Relaxed crystal structures

Sc5Zr4N10 (C2/m), relaxed in r2SCAN+rVV10:
{"group": "C2/m", "cell": {"a": 10.139, "b": 4.469, "c": 10.13, "beta": 90.08}, "sites": [["Sc", "2a", 0, 0, 0], ["Sc", "4i", 0.3019, 0, 0.0962], ["Sc", "4i", 0.3998, 0, 0.7992], ["Zr", "4i", 0.0932, 0, 0.6953], ["Zr", "4i", 0.1998, 0, 0.4029], ["N", "2b", 0, 0.5, 0], ["N", "2c", 0, 0, 0.5], ["N", "4i", 0.0997, 0, 0.2026], ["N", "4i", 0.1991, 0, 0.9003], ["N", "4i", 0.2842, 0, 0.6041], ["N", "4i", 0.3941, 0, 0.2877]]}

Zr3In2N2 (P-3m1), relaxed in r2SCAN+rVV10:
{"group": "P-3m1", "cell": {"a": 3.238, "c": 12.717}, "sites": [["Zr", "1a", 0, 0, 0], ["N", "2d", "1/3", "2/3", 0.1011], ["Zr", "2d", "2/3", "1/3", 0.2085], ["In", "2d", "1/3", "2/3", 0.402]]}

KZr3N4 (R-3m), relaxed in r2SCAN+rVV10:
{"group": "R-3m", "cell": {"a": 3.27, "c": 35.132}, "sites": [["Zr", "3a", 0, 0, 0], ["K", "3b", 0, 0, 0.5], ["N", "6c", 0, 0, 0.1065], ["Zr", "6c", 0, 0, 0.255], ["N", "6c", 0, 0, 0.3705]]}

CsZr3N4 (R-3m), relaxed in r2SCAN+rVV10:
{"group": "R-3m", "cell": {"a": 3.305, "c": 36.999}, "sites": [["Zr", "3a", 0, 0, 0], ["Cs", "3b", 0, 0, 0.5], ["N", "6c", 0, 0, 0.1003], ["Zr", "6c", 0, 0, 0.2592], ["N", "6c", 0, 0, 0.3683]]}

CsZr5N6 (P-3m1), relaxed in r2SCAN+rVV10:
{"group": "P-3m1", "cell": {"a": 3.285, "c": 17.576}, "sites": [["Zr", "1a", 0, 0, 0], ["N", "2d", "1/3", "2/3", 0.0752], ["Zr", "2d", "2/3", "1/3", 0.1475], ["N", "2c", 0, 0, 0.2228], ["Zr", "2d", "1/3", "2/3", 0.3049], ["N", "2d", "2/3", "1/3", 0.3601], ["Cs", "1b", 0, 0, 0.5]]}

CsZr3N4 (P63/mmc), relaxed in r2SCAN+rVV10:
{"group": "P6_3/mmc", "cell": {"a": 3.305, "c": 24.65}, "sites": [["Zr", "2a", 0, 0, 0], ["N", "4f", "1/3", "2/3", 0.0524], ["Zr", "4f", "2/3", "1/3", 0.1112], ["N", "4e", 0, 0, 0.1505], ["Cs", "2c", "1/3", "2/3", 0.25]]}

CsZr5N6 (P63/mmc), relaxed in r2SCAN+rVV10:
{"group": "P6_3/mmc", "cell": {"a": 3.288, "c": 35.099}, "sites": [["Zr", "2a", 0, 0, 0], ["N", "4f", "1/3", "2/3", 0.0378], ["Zr", "4f", "2/3", "1/3", 0.0736], ["N", "4e", 0, 0, 0.1114], ["Zr", "4f", "1/3", "2/3", 0.1524], ["N", "4f", "2/3", "1/3", 0.1801], ["Cs", "2b", 0, 0, 0.25]]}

Sc4N3Br (P63/mmc), relaxed in r2SCAN+rVV10:
{"group": "P6_3/mmc", "cell": {"a": 3.274, "c": 23.216}, "sites": [["N", "2a", 0, 0, 0], ["Sc", "4f", "1/3", "2/3", 0.0527], ["N", "4f", "2/3", "1/3", 0.1133], ["Sc", "4e", 0, 0, 0.1571], ["Br", "2c", "1/3", "2/3", 0.25]]}

Cs2ScZr5N8 (P-3m1), relaxed in r2SCAN+rVV10:
{"group": "P-3m1", "cell": {"a": 3.302, "c": 24.553}, "sites": [["Sc", "1a", 0, 0, 0], ["N", "2d", "1/3", "2/3", 0.0514], ["Zr", "2d", "2/3", "1/3", 0.1098], ["N", "2c", 0, 0, 0.149], ["Cs", "2d", "1/3", "2/3", 0.2488], ["N", "2c", 0, 0, 0.3489], ["Zr", "2d", "2/3", "1/3", 0.3883], ["N", "2d", "1/3", "2/3", 0.4473], ["Zr", "1b", 0, 0, 0.5]]}

CsScZr2N4 (P63/mmc), relaxed in r2SCAN+rVV10:
{"group": "P6_3/mmc", "cell": {"a": 3.299, "c": 24.459}, "sites": [["Cs", "2c", "1/3", "2/3", 0.25], ["Sc", "2a", 0, 0, 0], ["Zr", "4f", "1/3", "2/3", 0.6103], ["N", "4e", 0, 0, 0.1496], ["N", "4f", "1/3", "2/3", 0.0516]]}

CsSc2Zr4N7 (P-6m2), relaxed in r2SCAN+rVV10:
{"group": "P-6m2", "cell": {"a": 3.258, "c": 20.279}, "sites": [["N", "1a", 0, 0, 0], ["Zr", "2h", "1/3", "2/3", 0.0696], ["N", "2i", "2/3", "1/3", 0.1326], ["Sc", "2g", 0, 0, 0.198], ["N", "2h", "1/3", "2/3", 0.2597], ["Zr", "2i", "2/3", "1/3", 0.3309], ["N", "2g", 0, 0, 0.3792], ["Cs", "1d", "1/3", "2/3", 0.5]]}

CsSc2Zr5N8 (P-6m2), relaxed in r2SCAN+rVV10:
{"group": "P-6m2", "cell": {"a": 3.252, "c": 22.844}, "sites": [["Zr", "1a", 0, 0, 0], ["N", "2h", "1/3", "2/3", 0.061], ["Zr", "2i", "2/3", "1/3", 0.1165], ["N", "2g", 0, 0, 0.1735], ["Sc", "2h", "1/3", "2/3", 0.2318], ["N", "2i", "2/3", "1/3", 0.2861], ["Zr", "2g", 0, 0, 0.3497], ["N", "2h", "1/3", "2/3", 0.3926], ["Cs", "1f", "2/3", "1/3", 0.5]]}

CsSc4Zr3N8 (P-6m2), relaxed in r2SCAN+rVV10:
{"group": "P-6m2", "cell": {"a": 3.237, "c": 22.747}, "sites": [["Zr", "1a", 0, 0, 0], ["N", "2h", "1/3", "2/3", 0.0606], ["Sc", "2i", "2/3", "1/3", 0.1169], ["N", "2g", 0, 0, 0.1731], ["Sc", "2h", "1/3", "2/3", 0.2297], ["N", "2i", "2/3", "1/3", 0.2856], ["Zr", "2g", 0, 0, 0.3491], ["N", "2h", "1/3", "2/3", 0.3926], ["Cs", "1f", "2/3", "1/3", 0.5]]}

CsSc3Zr4N8 (P3m1), relaxed in r2SCAN+rVV10:
{"group": "P3m1", "cell": {"a": 3.249, "c": 22.733}, "sites": [["Zr", "1a", 0, 0, 0], ["N", "1b", "1/3", "2/3", 0.0615], ["Zr", "1c", "2/3", "1/3", 0.1138], ["N", "1a", 0, 0, 0.1734], ["Sc", "1b", "1/3", "2/3", 0.231], ["N", "1c", "2/3", "1/3", 0.2857], ["Zr", "1a", 0, 0, 0.35], ["N", "1b", "1/3", "2/3", 0.3926], ["Cs", "1c", "2/3", "1/3", 0.502], ["N", "1b", "1/3", "2/3", 0.6081], ["Zr", "1a", 0, 0, 0.6519], ["N", "1c", "2/3", "1/3", 0.7149], ["Sc", "1b", "1/3", "2/3", 0.7712], ["N", "1a", 0, 0, 0.8273], ["Sc", "1c", "2/3", "1/3", 0.8838], ["N", "1b", "1/3", "2/3", 0.9396]]}

CsSc3Zr4N8 (P3m1), relaxed in r2SCAN:
{"group": "P3m1", "cell": {"a": 3.257, "c": 22.804}, "sites": [["Zr", "1a", 0, 0, 0], ["N", "1b", "1/3", "2/3", 0.0615], ["Zr", "1c", "2/3", "1/3", 0.1136], ["N", "1a", 0, 0, 0.1731], ["Sc", "1b", "1/3", "2/3", 0.2307], ["N", "1c", "2/3", "1/3", 0.2853], ["Zr", "1a", 0, 0, 0.3496], ["N", "1b", "1/3", "2/3", 0.392], ["Cs", "1c", "2/3", "1/3", 0.5021], ["N", "1b", "1/3", "2/3", 0.6087], ["Zr", "1a", 0, 0, 0.6522], ["N", "1c", "2/3", "1/3", 0.7151], ["Sc", "1b", "1/3", "2/3", 0.7714], ["N", "1a", 0, 0, 0.8274], ["Sc", "1c", "2/3", "1/3", 0.8839], ["N", "1b", "1/3", "2/3", 0.9396]]}

CsSc3Zr4N8 (R-3m), relaxed in r2SCAN+rVV10:
{"group": "R-3m", "cell": {"a": 3.252, "c": 68.091}, "sites": [["Sc", "3a", 0, 0, 0], ["N", "6c", 0, 0, 0.0572], ["Zr", "6c", 0, 0, 0.1162], ["N", "6c", 0, 0, 0.2027], ["Sc", "6c", 0, 0, 0.2567], ["N", "6c", 0, 0, 0.3142], ["Zr", "6c", 0, 0, 0.3714], ["N", "6c", 0, 0, 0.4283], ["Cs", "3b", 0, 0, 0.5]]}

CsSc3Zr4N8 (P2/m), relaxed in r2SCAN+rVV10:
{"group": "P2/m", "cell": {"a": 5.63, "b": 3.252, "c": 22.775, "beta": 94.66}, "sites": [["Sc", "1a", 0, 0, 0], ["Sc", "1e", 0.5, 0.5, 0], ["N", "2m", 0.6843, 0, 0.057], ["N", "2n", 0.1861, 0.5, 0.0568], ["Zr", "2m", 0.3714, 0, 0.114], ["Sc", "2n", 0.8719, 0.5, 0.1127], ["N", "2m", 0.0571, 0, 0.1712], ["N", "2n", 0.5575, 0.5, 0.1712], ["Zr", "2m", 0.7433, 0, 0.2268], ["Sc", "2n", 0.2427, 0.5, 0.2283], ["N", "2m", 0.4299, 0, 0.2847], ["N", "2n", 0.9284, 0.5, 0.2849], ["Zr", "2m", 0.1176, 0, 0.3482], ["Zr", "2n", 0.6169, 0.5, 0.349], ["N", "2m", 0.7979, 0, 0.3919], ["N", "2n", 0.2974, 0.5, 0.3919], ["Cs", "1g", 0.5, 0, 0.5], ["Cs", "1f", 0, 0.5, 0.5]]}
